Relaxed point defects in CoAl4 (Cmmm)

Each is one defect in a periodic cell, named by the atoms that it adds and removes. Nearby atoms may have rearranged, and its site needn't be the most stable one. Unless it was free, the lattice is the bulk crystal's, which may come from another functional.

One interstitial Cl atom (Al60ClCo15), relaxed in r2SCAN with the lattice free:
76
Lattice="-0.0024 -8.87 0.0236 10.1538 -13.3022 0.0063 -0.0345 -0.0318 12.6182" pbc="T T T"
Co 8.056 -17.929 0.034
Co 6.069 -13.266 0.034
Al 6.071 -16.41 0.077
Al 6.019 -10.199 0.072
Al 2.025 -7.599 0.097
Al 10.029 -16.581 0.231
Al 2.012 -10.343 0.194
Al 8.045 -14.335 0.586
Al 10.094 -20.916 2.095
Al 8.022 -16.519 2.107
Al 6.074 -12.055 2.138
Al 4.035 -10.146 2.141
Al 4.003 -7.616 2.091
Al 1.975 -5.709 2.059
Al 0.068 -1.291 2.133
Al 8.099 -19.049 2.16
Al 5.91 -14.582 2.163
Al 2.059 -3.201 2.171
Co 10.122 -22.142 4.198
Al 10.095 -19.102 4.24
Co 8.088 -17.744 4.217
Al 10.139 -16.481 4.205
Al 8.096 -14.622 4.167
Co 6.046 -13.328 4.233
Al 4.024 -12.043 4.215
Al 8.068 -12.008 4.215
Al 6.053 -10.188 4.184
Co 4.031 -8.834 4.212
Al 1.992 -7.516 4.179
Al 4.031 -5.802 4.243
Co 1.998 -4.531 4.191
Al 6.063 -16.434 4.271
Al 2.014 -10.129 4.265
Al 10.103 -14.574 6.225
Al 2.009 -3.21 6.208
Al 8.097 -16.479 6.265
Al 6.048 -14.58 6.308
Al 6.079 -12.05 6.343
Al 4.095 -10.152 6.28
Al 4.009 -7.616 6.333
Al 1.988 -5.714 6.324
Al 10.129 -20.909 6.355
Al 8.09 -19.008 6.367
Al 2.052 -10.279 8.092
Al 8.096 -14.716 8.275
Al 1.978 -7.549 8.326
Al 10.102 -18.924 8.417
Co 8.08 -17.578 8.448
Al 5.986 -16.341 8.407
Co 6.074 -13.411 8.433
Al 8.118 -12.123 8.387
Al 4.108 -11.973 8.441
Al 6.119 -10.114 8.408
Co 0.048 -8.954 8.388
Co 4.003 -8.908 8.439
Al 3.973 -5.708 8.419
Co 1.997 -4.329 8.397
Al -0.009 -3.003 8.356
Al 9.975 -20.875 10.416
Al 8.127 -19.026 10.448
Al 6.166 -12.08 10.488
Al 4.259 -10.171 10.522
Al 1.714 -9.252 10.465
Al 3.948 -7.596 10.522
Al 1.903 -5.667 10.489
Al 2.177 -3.104 10.488
Al 7.656 -16.616 10.609
Al 5.871 -14.58 10.582
Cl 9.261 -14.967 11.128
Al 8.045 -11.859 12.55
Al -0.016 -5.833 12.524
Al 4.039 -12.021 12.603
Co 3.979 -8.924 12.611
Co -0.026 -8.829 12.571
Al 3.971 -5.754 12.61
Co 1.953 -4.367 12.592
